Relaxed crystal structures

CuMnO3 (P-1), relaxed in HSE06:
{"group": "P-1", "cell": {"a": 5.503, "b": 5.176, "c": 5.742, "alpha": 54.57, "beta": 50.36, "gamma": 54.71}, "sites": [["Cu", "2i", 0.3636, 0.3413, 0.3585], ["Mn", "2i", 0.1566, 0.1634, 0.1577], ["O", "2i", 0.5496, 0.9774, 0.1961], ["O", "2i", 0.2173, 0.5838, 0.9128], ["O", "2i", 0.9517, 0.2419, 0.5451]]}

Cu4Mn7O16 (P2/m), relaxed in r2SCAN:
{"group": "P2/m", "cell": {"a": 5.806, "b": 5.786, "c": 8.196, "beta": 90.26}, "sites": [["Mn", "1d", 0.5, 0, 0], ["Mn", "1f", 0, 0.5, 0.5], ["Mn", "1h", 0.5, 0.5, 0.5], ["Mn", "4o", 0.2503, 0.2444, 0.7569], ["Cu", "2m", 0.7598, 0, 0.6288], ["Cu", "2n", 0.2434, 0.5, 0.1171], ["O", "4o", 0.274, 0.2345, 0.9761], ["O", "4o", 0.749, 0.719, 0.4899], ["O", "2m", 0.0487, 0, 0.7392], ["O", "2m", 0.4799, 0, 0.7622], ["O", "2n", 0.5228, 0.5, 0.2671], ["O", "2n", 0.9714, 0.5, 0.2622]]}

Cu4Mn7O16 (C2/m), relaxed in r2SCAN:
{"group": "C2/m", "cell": {"a": 10.081, "b": 5.789, "c": 10.022, "beta": 109.31}, "sites": [["Mn", "2d", 0, 0.5, 0.5], ["Mn", "4i", 0.245, 0, 0.2409], ["Mn", "4e", 0.25, 0.25, 0], ["Mn", "4f", 0.25, 0.25, 0.5], ["Cu", "4i", 0.0644, 0, 0.7005], ["Cu", "4i", 0.5643, 0, 0.18], ["O", "8j", 0.1513, 0.2332, 0.1316], ["O", "8j", 0.6286, 0.2249, 0.6145], ["O", "4i", 0.1458, 0, 0.899], ["O", "4i", 0.6311, 0, 0.3939], ["O", "4i", 0.3586, 0, 0.1189], ["O", "4i", 0.8548, 0, 0.619]]}

Cu4Mn7O16 (C2/m), relaxed in HSE06:
{"group": "C2/m", "cell": {"a": 10.281, "b": 5.768, "c": 10.021, "beta": 108.41}, "sites": [["Mn", "2d", 0, 0.5, 0.5], ["Mn", "4i", 0.2622, 0, 0.2436], ["Mn", "4e", 0.25, 0.25, 0], ["Mn", "4f", 0.25, 0.25, 0.5], ["Cu", "4i", 0.0446, 0, 0.7134], ["Cu", "4i", 0.5646, 0, 0.1765], ["O", "8j", 0.1629, 0.2291, 0.1371], ["O", "8j", 0.6109, 0.2193, 0.6265], ["O", "4i", 0.1471, 0, 0.9007], ["O", "4i", 0.6344, 0, 0.4047], ["O", "4i", 0.359, 0, 0.1098], ["O", "4i", 0.8449, 0, 0.6224]]}

Cu4Mn7O16 (C2221), relaxed in r2SCAN:
{"group": "C222_1", "cell": {"a": 11.555, "b": 11.648, "c": 8.201}, "sites": [["Mn", "4a", 0.8722, 0, 0], ["Mn", "8c", 0.3753, 0.2467, 0.004], ["Mn", "4b", 0, 0.1273, 0.25], ["Mn", "4b", 0, 0.6257, 0.25], ["Mn", "8c", 0.2554, 0.1258, 0.2486], ["Cu", "8c", 0.1177, 0.3806, 0.1297], ["Cu", "8c", 0.6303, 0.3805, 0.1193], ["O", "8c", 0.2641, 0.3775, 0.9894], ["O", "8c", 0.9929, 0.3552, 0.9785], ["O", "8c", 0.1237, 0.5245, 0.2405], ["O", "8c", 0.1227, 0.2383, 0.2682], ["O", "8c", 0.7577, 0.3587, 0.975], ["O", "8c", 0.4868, 0.3791, 0.9851], ["O", "8c", 0.6267, 0.5149, 0.2629], ["O", "8c", 0.627, 0.2418, 0.2618]]}

Cu4Mn7O16 (Pm), relaxed in r2SCAN:
{"group": "Pm", "cell": {"a": 5.768, "b": 5.737, "c": 8.427, "beta": 90.62}, "sites": [["Cu", "1a", 0, 0, 0], ["Cu", "1a", 0.2471, 0, 0.3862], ["Cu", "1b", 0.2428, 0.5, 0.1252], ["Cu", "1b", 0.7686, 0.5, 0.8885], ["Mn", "1a", 0.5041, 0, 0.0069], ["Mn", "1b", -0.0002, 0.5, 0.5138], ["Mn", "1b", 0.5097, 0.5, 0.5077], ["Mn", "2c", 0.2664, 0.2447, 0.7573], ["Mn", "2c", 0.7484, 0.2488, 0.2591], ["O", "2c", 0.2663, 0.228, 0.9838], ["O", "2c", 0.7428, 0.2277, 0.0322], ["O", "2c", 0.7513, 0.7179, 0.4849], ["O", "2c", 0.2639, 0.7222, 0.5257], ["O", "1a", 0.0634, 0, 0.7449], ["O", "1a", 0.958, 0, 0.2692], ["O", "1a", 0.4908, 0, 0.7804], ["O", "1a", 0.5167, 0, 0.2411], ["O", "1b", 0.5169, 0.5, 0.2745], ["O", "1b", 0.4969, 0.5, 0.7384], ["O", "1b", 0.965, 0.5, 0.2538], ["O", "1b", 0.052, 0.5, 0.76]]}
